Relaxed surfaces of Pt3In2 (P63/mmc)

Miller indices refer to the conventional cell with roughly a = 5.6 Å, c = 13.7 Å. A slab's termination, or an adsorbate's site, needn't be the most stable one. Unless it was free, the lattice is the bulk crystal's, which may come from another functional.

A (0001) slab with H added as an adsorbate (HIn8Pt12), relaxed in r2SCAN with the first 14 atoms held:
21
Lattice="5.6124 0 0 -2.8062 4.8605 0 0 0 25.8872" pbc="T T F"
In 2.806 1.62 5.832
Pt 0 1.62 6.078
Pt -1.403 4.051 6.078
Pt 1.403 4.051 6.078
In 0 0 8.227
In 0 3.24 8.24
Pt 0 1.609 10.423
Pt -1.413 4.056 10.423
Pt 1.413 4.056 10.423
In 2.806 1.62 10.563
In 0 3.24 12.824
Pt 1.393 0.804 12.965
Pt 4.219 0.804 12.965
Pt 2.806 3.252 12.965
In 2.803 1.622 15.131
In 5.611 0.001 15.163
Pt 1.42 0.829 17.356
Pt 4.178 0.828 17.352
Pt 2.799 3.216 17.356
In -0.007 3.244 17.581
H 5.609 0.002 18.181

A (0001) slab with S added as an adsorbate (In8Pt12S), relaxed in r2SCAN with the first 14 atoms held:
21
Lattice="5.6124 0 0 -2.8062 4.8605 0 0 0 25.8872" pbc="T T F"
In 2.806 1.62 5.832
Pt 0 1.62 6.078
Pt -1.403 4.051 6.078
Pt 1.403 4.051 6.078
In 0 0 8.227
In 0 3.24 8.24
Pt 0 1.609 10.423
Pt -1.413 4.056 10.423
Pt 1.413 4.056 10.423
In 2.806 1.62 10.563
In 0 3.24 12.824
Pt 1.393 0.804 12.965
Pt 4.219 0.804 12.965
Pt 2.806 3.252 12.965
In 2.806 1.62 15.127
In 0 0 15.184
Pt 1.444 0.834 17.409
Pt 4.168 0.834 17.409
In 0 3.24 17.395
Pt 2.806 3.193 17.409
S 0 0 19.068

A (0001) slab with S added as an adsorbate (In8Pt12S), relaxed in r2SCAN with the first 14 atoms held:
21
Lattice="5.6124 0 0 -2.8062 4.8605 0 0 0 25.8872" pbc="T T F"
In 2.806 1.62 5.832
Pt 0 1.62 6.078
Pt -1.403 4.051 6.078
Pt 1.403 4.051 6.078
In 0 0 8.227
In 0 3.24 8.24
Pt 0 1.609 10.423
Pt -1.413 4.056 10.423
Pt 1.413 4.056 10.423
In 2.806 1.62 10.563
In 0 3.24 12.824
Pt 1.393 0.804 12.965
Pt 4.219 0.804 12.965
Pt 2.806 3.252 12.965
In 2.773 1.639 15.132
In -2.805 4.86 15.188
Pt 4.196 0.818 17.312
Pt 1.421 0.874 17.395
Pt 2.76 3.193 17.395
In 0.052 3.21 17.731
S -1.753 4.253 19.191
